Relaxed structures: amorphous Si39Al26B18Ge17 oxide

A learned potential made each cell by melting and quenching, and DFT then relaxed it at 0 K.

A cell of the glass, with its volume free (Al9B7Ge6O64Si14), relaxed in r2SCAN+rVV10:
100
Lattice="11.4776 0 0 0 11.4776 0 0 0 11.4776" pbc="T T T"
O 3.706 0.995 0.064
O 7.572 1.118 0.104
Ge 1.143 8.842 0.177
Si 0.795 3.097 0.518
O 1.731 7.255 0.562
O 2.417 9.937 0.65
O 8.933 10.465 0.822
O 9.324 7.527 0.896
Ge 10.019 9.12 0.893
O 10.798 3.321 1.02
O 6.722 8.635 1.173
O 6.828 3.349 1.299
Si 1.48 5.871 1.324
Si 7.214 1.815 1.512
Si 7.43 4.844 1.517
Al 4.305 0.476 1.56
O 1.784 2.714 1.694
O 11.456 9.163 1.936
B 3.01 9.71 1.906
O 4.393 10.14 1.875
O 0.081 5.685 1.998
O 5.868 1.01 2.126
O 2.738 5.49 2.238
O 6.278 5.743 2.232
Al 10.399 4.429 2.373
O 8.758 4.842 2.373
Ge 5.838 9.233 2.551
O 8.169 1.423 2.748
O 3.162 0.75 2.827
Si 2.483 2.151 3.037
O 2.418 9.261 2.977
O 5.168 7.879 3.354
O 3.544 3.278 3.467
O 6.834 10.237 3.484
Al 6.955 0.478 3.604
Si 5.757 6.387 3.631
Al 0.776 9.559 3.578
Si 3.157 4.854 3.708
O 0.558 11.296 3.801
O 10.771 3.924 4.034
O 1.281 2.077 4.197
O 4.485 5.584 4.204
B 0.599 0.85 4.609
O 1.942 4.852 4.741
O 6.936 6.478 4.727
O 0.402 8.669 4.951
O 6.526 0.991 5.153
Al 0.813 3.654 5.232
B 10.048 4.151 5.254
O 8.738 4.463 5.257
O 0.044 0.977 5.862
Ge 7.49 5.414 6.001
O 10.888 3.944 6.29
O 6.135 4.425 6.366
Al 0.252 8.223 6.58
Si 6.277 0.828 6.708
O 1.553 2.634 6.705
O 10.42 7.103 6.849
O 4.745 0.206 6.913
B 0.457 1.747 6.931
B 5.554 3.395 7.023
O 4.227 3.467 7.247
O 6.29 2.279 7.419
O 1.689 7.487 7.364
O 7.342 11.309 7.415
O 7.785 6.312 7.457
O 2.348 10.569 7.542
O 11.46 9.564 7.788
Al 2.792 2.945 7.938
Ge 9.138 7.322 7.938
O 8.664 9.018 7.955
Si 3.653 11.403 8.021
O 11.424 1.605 8.147
O 6.106 9.226 8.372
Si 7.513 10.033 8.4
Si 1.223 10.025 8.62
O 3.079 1.324 8.737
Si 2.393 7.456 8.762
O 3.962 7.84 8.751
O 2.229 3.81 9.327
Si 4.838 9.068 9.325
O 4.119 10.547 9.319
O 9.557 6.75 9.579
Al 11.319 1.032 9.724
O 2.144 6.157 9.69
O 1.772 8.779 9.659
O 1.15 11.239 9.772
O 7.767 10.593 9.909
B 1.983 4.879 10.048
O 9.875 0.637 10.441
Al 2.48 0.912 10.412
O 7.174 7.837 10.475
O 0.983 1.968 10.817
O 5.124 8.855 10.906
O 11.071 9.174 10.921
Ge 8.514 6.825 10.965
Si 8.559 11.447 11.025
O 1.472 4.642 11.439
B 6.337 8.436 11.366
O 7.756 5.358 11.475

A cell of the glass, with its volume free (Al10B6Ge6O64Si14), relaxed in r2SCAN+rVV10:
100
Lattice="11.5518 0 0 0 11.5518 0 0 0 11.5518" pbc="T T T"
Ge 3.325 0.366 0.028
B 5.706 1.901 0.144
Si 10.411 5.261 0.088
Si 7.387 9.186 0.257
Al 4.475 9.343 0.376
Si 5.746 6.717 0.565
O 6.074 10.086 0.606
O 9.022 5.579 0.768
O 4.538 7.721 0.909
O 3.179 1.755 0.984
O 1.003 3.075 0.958
O 3.308 10.458 0.958
O 0.136 5.663 1.096
O 6.558 1.616 1.194
O 8.521 9.337 1.355
O 6.394 5.928 1.827
Ge 0.574 4.334 2.141
Al 8.01 5.443 2.125
Al 2.199 2.008 2.412
O 8.195 3.663 2.636
Ge 6.853 2.5 2.658
O 9.758 11.503 2.678
O 0.695 1.414 2.935
O 2.166 3.914 2.927
Ge 8.955 10.019 2.908
O 5.372 3.348 3.069
O 11.043 4.233 3.429
O 9.841 8.636 3.517
O 8.897 5.814 3.643
Al 10.916 0.746 3.724
O 3.282 1.51 3.688
O 5.23 0.078 3.865
Al 9.444 3.922 3.946
O 7.376 1.474 3.965
O 7.548 10.321 3.962
B 5.318 4.254 4.098
O 1.92 6.128 4.171
B 4.207 0.866 4.328
Si 2.531 4.646 4.381
O 1.042 8.734 4.446
Si 6.738 0.055 4.473
Ge 9.577 7.236 4.495
O 10.019 2.146 4.587
O 4.129 4.71 4.561
O 6.488 4.658 4.695
Si 1.081 7.22 5.044
O 11.225 11.101 4.959
O 11.1 6.667 5.123
Si 0.738 10.024 5.425
O 1.866 3.83 5.59
O 2.208 10.753 5.582
O 8.783 3.972 5.697
O 8.478 7.679 5.747
O 4.176 0.97 5.769
O 6.685 0.144 6.137
Si 7.218 4.466 6.125
Ge 9.807 2.506 6.307
Si 2.814 0.349 6.489
O 1.804 7.266 6.497
O 1.755 1.48 6.867
Si 1.348 3.058 6.913
O 6.46 3.289 6.9
O 0.379 9.397 6.89
O 11.273 3.135 6.997
O 7.259 5.776 7.005
Si 8.186 7.089 7.244
Al 5.295 0.619 7.337
O 8.789 1.66 7.344
Al 7.943 0.144 7.516
Si 1.283 8.275 7.687
O 3.741 11.251 7.701
O 9.589 6.567 7.89
O 9.023 10.482 7.872
B 5.566 3.236 7.974
O 4.843 2.124 8.091
O 2.11 3.73 8.166
O 7.489 8.164 8.175
O 2.435 8.977 8.517
O 6.47 0.051 8.605
O 0.416 7.374 8.672
O 5.498 4.271 8.861
Al 8.568 9.286 8.983
Si 10.465 7.112 9.16
Al 3.216 10.329 9.155
B 2.137 3.591 9.53
O 9.798 8.407 9.803
O 2.514 0.09 10.084
O 1.014 3.05 10.112
O 4.621 9.844 10.122
O 10.617 5.928 10.225
Al 6.069 10.907 10.235
O 3.204 4.028 10.262
Si 4.807 4.288 10.33
O 7.653 9.99 10.373
O 5.181 0.784 11.012
O 5.186 5.688 10.998
B 0.365 3.208 11.291
O 5.506 3.157 11.279
O 10.617 3.649 11.36
O 6.967 7.656 11.503

A cell of the glass, with its volume free (Al9B7Ge6O64Si14), relaxed in r2SCAN+rVV10:
100
Lattice="11.2486 0 0 0 11.2486 0 0 0 11.2486" pbc="T T T"
O 3.17 0.113 0.094
Si 10.778 4.042 0.108
O 2.628 5.986 0.125
O 10.21 2.554 0.434
O 5.964 3.595 0.664
Si 2.52 4.446 0.683
O 9.857 5.223 0.726
O 5.849 9.291 0.672
Al 1.593 11.103 0.663
O 0.932 4.154 0.871
Ge 8.378 6.092 0.879
B 10.021 8.559 0.931
B 10.831 1.871 1.426
O 8.892 7.797 1.447
O 0.656 1.115 1.457
B 6.362 2.612 1.465
O 4.933 6.949 1.668
O 5.611 1.504 1.868
O 10.607 9.328 1.855
O 7.665 2.667 1.984
Si 5.353 8.476 1.973
O 3.048 4.243 2.21
O 1.926 10.021 2.164
O 7.508 5.662 2.286
O 10.275 2.139 2.747
O 4.234 9.297 2.725
Al 5.966 6.2 2.837
O 6.616 8.095 3.044
B 3.15 10.071 3.008
O 3.494 0.319 3.15
Al 8.377 8.325 3.165
Al 0.421 9.787 3.161
Si 4.873 1.232 3.253
Ge 8.634 2.605 3.367
Si 2.996 3.471 3.621
O 1.87 2.281 3.767
O 4.379 2.647 3.843
O 8.811 9.883 3.791
O 8.877 4.224 3.94
O 0.478 0.126 4.103
Al 0.191 1.9 4.072
O 9.347 7.105 4.073
O 5.316 5.448 4.203
O 0.612 8.339 4.234
O 5.84 0.493 4.31
Al 2.24 0.416 4.503
O 2.665 9.857 4.455
O 8.609 1.441 4.653
Si 9.091 5.605 4.682
O 2.831 4.605 4.756
O 11.031 3.201 5.117
O 3.51 7.144 5.058
Al 2.226 8.25 5.094
Ge 8.499 10.968 5.119
Si 4.053 5.635 5.196
O 10.642 5.579 5.403
Al 10.857 7.525 5.466
B 5.843 11.228 5.603
O 8.004 5.856 5.819
B 11.224 4.272 5.855
O 7.012 10.63 5.979
O 2.391 0.962 6.092
O 9.693 10.854 6.377
O 4.798 0.023 6.454
O 1.27 7.572 6.509
O 9.929 8.486 6.535
O 4.474 5.182 6.693
O 4.377 2.551 6.774
O 6.723 3.811 6.807
Si 3.69 1.109 7.011
O 0.522 4.285 7.094
B 9.856 9.703 7.141
Si 7.663 5.058 7.193
Si 5.156 3.837 7.342
O 9.075 4.586 7.838
O 6.904 6.098 8.146
Si 1.304 7.361 8.166
Ge 10.702 4.919 8.33
O 3.235 0.841 8.527
O 11.155 6.584 8.506
O 9.923 9.906 8.501
O 2.618 6.641 8.789
O 5.24 3.87 8.909
O 1.192 8.797 8.874
O 5.073 10.304 9.502
Si 6.423 6.518 9.614
O 6.373 8.121 9.659
Ge 11.074 9.485 9.728
O 10.995 4.083 9.777
Ge 4.156 0.468 9.978
O 4.941 6.02 10.054
Si 3.476 6.712 10.204
O 5.374 1.598 10.297
Si 5.262 9.026 10.407
Al 4.952 3.258 10.491
O 7.584 5.982 10.618
O 3.815 8.26 10.554
O 0.433 10.727 10.697
O 3.277 3.485 10.929
O 10.261 8.362 10.865

A cell of the glass, with its volume free (Al10B6Ge6O64Si14), relaxed in r2SCAN+rVV10:
100
Lattice="11.3162 0 0 0 11.3162 0 0 0 11.3162" pbc="T T T"
O 8.513 2.165 0.083
O 0.147 2.19 0.31
O 1.956 0.414 0.517
Si 3.081 10.581 0.483
B 5.779 8.305 0.623
Si 3.709 6.237 0.737
O 4.924 7.261 0.807
Al 9.862 7.752 0.847
O 7.285 11.256 0.873
O 4.454 11.229 1.034
Al 5.695 1.056 1.131
Si 1.372 1.74 1.186
O 2.586 2.829 1.311
O 2.327 6.823 1.335
O 0.106 8.296 1.274
Si 8.316 1.083 1.377
O 2.547 9.403 1.433
O 4.114 4.945 1.627
O 6.472 8.792 1.727
O 9.027 6.551 1.843
Si 1.576 8.183 1.845
O 9.639 0.683 2.139
O 5.044 2.612 2.213
O 9.897 3.392 2.25
Si 3.652 3.548 2.244
O 7.266 4.304 2.277
O 7.167 1.676 2.409
Al 8.952 4.835 2.47
O 0.87 1.578 2.755
Si 6.502 3.103 2.93
Ge 10.513 1.985 3.055
Ge 6.015 8.51 3.392
O 1.54 8.08 3.475
O 4.292 8.467 3.474
O 9.75 8.413 3.631
O 3.293 3.605 3.825
Ge 8.705 7.041 3.767
O 6.939 7.118 3.89
O 9.159 5.419 4.129
O 6.438 9.912 4.287
O 3.449 6.095 4.416
Ge 2.994 7.761 4.372
O 6.305 3.094 4.525
O 10.147 1.979 4.728
Si 3.188 4.668 5.076
Al 10.04 9.067 5.234
O 9.232 10.639 5.189
O 7.375 0.963 5.431
Al 7.487 10.504 5.434
O 4.654 1.192 5.454
O 2.235 10.882 5.638
Si 6.056 1.935 5.659
O 1.713 4.582 5.74
Al 9.233 1.011 5.785
Al 2.978 1.059 5.75
O 8.726 7.974 5.902
O 2.759 8.336 5.981
O 0.227 9.178 6.018
O 4.367 4.361 6.182
O 2.007 2.316 6.282
B 1.222 3.424 6.314
Si 1.726 9.553 6.398
O 5.934 7.773 6.774
O 11.307 3.432 6.873
O 8.712 3.677 7.146
B 4.922 5.222 7.104
O 6.187 2.371 7.208
Ge 7.574 8.131 7.21
O 7.512 10.003 7.178
O 9.16 0.766 7.494
O 4.219 6.343 7.479
B 4.812 7.581 7.577
O 6.153 5.041 7.696
Ge 7.151 3.631 7.919
Si 10.162 3.767 7.941
O 1.979 9.723 7.999
Si 8.651 10.782 8.272
O 4.326 8.563 8.369
O 10.298 5.304 8.508
O 9.775 9.647 8.528
O 8.031 7.552 8.75
Si 2.921 8.977 9.084
O 10.243 2.772 9.182
O 7.481 3.384 9.619
O 2.107 7.659 9.586
Al 9.345 8.341 9.578
O 7.797 10.99 9.607
O 1.107 5.554 10.013
Si 10.808 5.633 10.014
B 2.202 6.362 10.006
O 3.227 9.996 10.293
O 10.317 7.141 10.424
O 3.381 5.849 10.512
B 7.269 2.525 10.638
O 6.055 8.919 10.778
Al 10.162 2.971 10.885
Al 7.43 9.963 10.977
O 6.117 2.072 11.094
O 10.147 4.691 11.134
O 8.865 8.935 11.226

A cell of the glass, with its volume free (Al9B7Ge6O64Si14), relaxed in r2SCAN+rVV10:
100
Lattice="11.0029 0 0 0 11.0029 0 0 0 11.0029" pbc="T T T"
O 1.901 1.144 0.312
O 9.877 3.668 0.535
O 1.856 7.607 0.495
B 4.938 2.306 0.558
O 4.152 3.409 0.576
Si 5.226 9.571 0.792
Al 5.337 6.216 0.871
O 4.845 7.963 0.894
O 3.847 10.258 1.309
Si 10.322 8.962 1.425
O 3.713 5.864 1.471
Al 3.13 7.554 1.58
O 8.989 9.87 1.598
Al 3.111 4.223 1.686
O 0.615 9.905 1.705
O 6.459 9.956 1.726
Ge 1.163 0.519 1.772
O 5.283 1.696 1.806
O 1.44 3.992 1.828
O 6.626 5.613 1.801
Ge 10.865 3.331 1.947
O 10.888 1.598 2.206
O 10.314 7.725 2.438
Si 7.758 9.551 2.613
B 3.635 10.759 2.575
O 2.525 0.506 2.881
O 7.683 8.012 3.047
O 3.008 8.327 3.098
Ge 5.286 2.551 3.305
O 3.951 3.801 3.279
Si 6.75 5.144 3.318
O 6.729 3.506 3.423
O 10.064 3.799 3.44
O 4.59 10.653 3.546
Al 9.164 7.284 3.66
O 8.207 5.566 3.993
O 8.066 10.4 4.017
O 5.497 5.749 4.151
O 2.783 5.853 4.294
Si 4.104 4.98 4.528
Si 9.62 4.801 4.593
O 10.411 6.216 4.594
Ge 2.736 7.599 4.633
B 4.333 0.344 4.695
O 4.779 1.67 4.767
O 9.411 8.38 5.13
Si 8.951 9.954 5.31
O 1.303 8.044 5.419
O 10.344 10.819 5.497
O 4.066 7.824 5.736
O 3.625 10.786 5.678
O 4.234 4.212 5.874
Al 10.773 7.475 5.943
O 6.616 2.844 6.133
O 9.55 4.206 6.097
B 0.289 10.513 6.445
Al 4.908 2.806 6.688
O 8.107 9.932 6.716
O 1.345 0.273 6.831
O 8.172 1.231 6.958
B 7.499 2.427 7.046
O 2.979 2.405 7.071
Ge 3.145 0.58 7.181
O 0.911 4.085 7.194
O 10.46 6.384 7.249
O 0.038 9.297 7.153
Si 4.116 8.097 7.33
B 7.756 0.044 7.435
Si 10.457 4.789 7.387
O 4.99 1.118 7.503
O 5.473 8.869 7.646
O 2.925 9.206 7.754
Si 1.997 3.301 8.093
B 6.764 4.216 8.134
O 7.638 3.17 8.202
O 5.401 3.978 8.154
O 7.199 5.525 8.165
O 3.98 6.749 8.178
Ge 1.295 9.138 8.405
O 7.032 10.854 8.609
O 9.964 4.321 8.863
Al 4.328 5.223 8.855
O 1.266 2.154 9.012
O 2.878 4.294 8.986
O 1.08 7.565 9.046
Al 6.499 9.17 8.959
O 3.27 0.471 9.06
Al 5.283 0.597 9.199
O 0.951 10.454 9.521
Si 7.206 6.239 9.62
O 7.304 7.826 9.64
Si 1.798 0.818 9.756
O 5.648 5.792 10.179
O 5.423 9.955 10.215
Si 9.81 4.828 10.395
O 5.423 1.738 10.454
O 8.362 5.572 10.52
Si 0.597 7.322 10.576
O 0.034 5.824 10.714
O 10.416 8.388 10.909

A cell of the glass, with its volume free (Al10B6Ge6O64Si14), relaxed in r2SCAN+rVV10:
100
Lattice="11.0973 0 0 0 11.0973 0 0 0 11.0973" pbc="T T T"
O 1.454 10.132 0.013
O 9.179 6.558 0.18
O 5.362 8.213 0.185
O 10.83 8.447 0.249
B 0.203 9.744 0.431
Ge 6.464 9.707 0.384
O 7.895 4.222 0.58
O 9.993 2.207 0.785
O 7.928 9.049 0.877
O 10.431 10.569 1.025
O 2.884 1.088 1.074
O 3.732 6.734 1.106
Al 6.225 1.518 1.2
Al 9.289 8.086 1.208
O 5.105 2.823 1.28
O 5.7 10.939 1.279
B 4.959 7.252 1.369
O 2.679 4.294 1.535
Al 8.67 3.115 1.609
Ge 3.508 2.809 1.822
Al 10.649 0.929 1.912
Si 2.719 5.85 2.056
O 1.208 6.411 2.078
O 5.798 7.094 2.345
O 7.491 1.887 2.391
B 2.6 0.707 2.57
O 1.116 0.594 2.745
O 9.607 3.887 2.792
O 9.819 7.803 2.781
O 3.241 10.578 2.916
O 3.092 1.9 3.24
O 9.631 1.003 3.261
Ge 0.309 7.327 3.327
O 1.107 8.872 3.288
O 3.354 5.939 3.553
O 8.009 5.796 3.657
Si 8.128 1.09 3.763
Si 9.298 4.948 3.928
Al 6.557 6.701 3.913
Al 0.862 10.401 3.974
O 10.633 5.875 4.223
O 7.476 10.795 4.216
Si 3.645 10.006 4.373
O 6.66 8.305 4.545
O 3.586 8.402 4.501
Si 3.06 6.915 4.825
O 5.05 10.473 4.938
O 7.888 2.138 4.962
O 5.757 5.542 4.952
O 1.446 6.871 5.014
O 10.645 10.565 5.046
Si 6.549 9.773 5.128
O 2.305 10.64 5.211
O 9.547 4.143 5.367
O 1.501 3.943 5.475
Al 0.561 5.37 5.603
Si 8.681 2.977 6.079
O 3.649 6.335 6.212
Si 4.889 5.246 6.251
B 2.002 0.268 6.446
O 4.228 3.754 6.359
O 10.583 8.172 6.433
O 2.566 1.47 6.625
Ge 10.752 9.905 6.617
Ge 2.568 3.257 6.667
O 6.814 9.733 6.723
O 8.525 6.501 6.846
O 9.666 1.993 6.93
O 7.613 3.701 7.032
O 11.05 5.701 7.28
O 1.124 10.72 7.275
Si 9.976 7.015 7.407
O 5.779 5.575 7.597
O 9.477 10.476 7.637
Ge 7.494 5.321 7.656
Si 9.185 0.909 8.039
O 7.585 1.108 8.203
O 2.016 3.818 8.203
Al 6.03 9.411 8.207
O 4.451 10.152 8.269
Al 0.699 4.746 8.821
B 4.173 0.195 8.918
O 9.925 7.591 8.877
O 6.197 7.876 9.027
O 5.108 1.208 9.121
O 8.251 5.185 9.218
O 2.969 0.417 9.52
Si 6.651 0.927 9.482
O 9.853 1.14 9.479
O 10.655 3.657 9.607
O 6.681 10.33 9.759
O 0.904 6.004 9.954
B 6.038 7.39 10.238
Si 10.626 2.261 10.329
Al 10.714 7.022 10.295
O 0.988 1.659 10.672
Si 2.082 0.504 10.815
O 7.139 1.619 10.819
Si 7.975 5.509 10.771
O 6.52 6.262 10.797
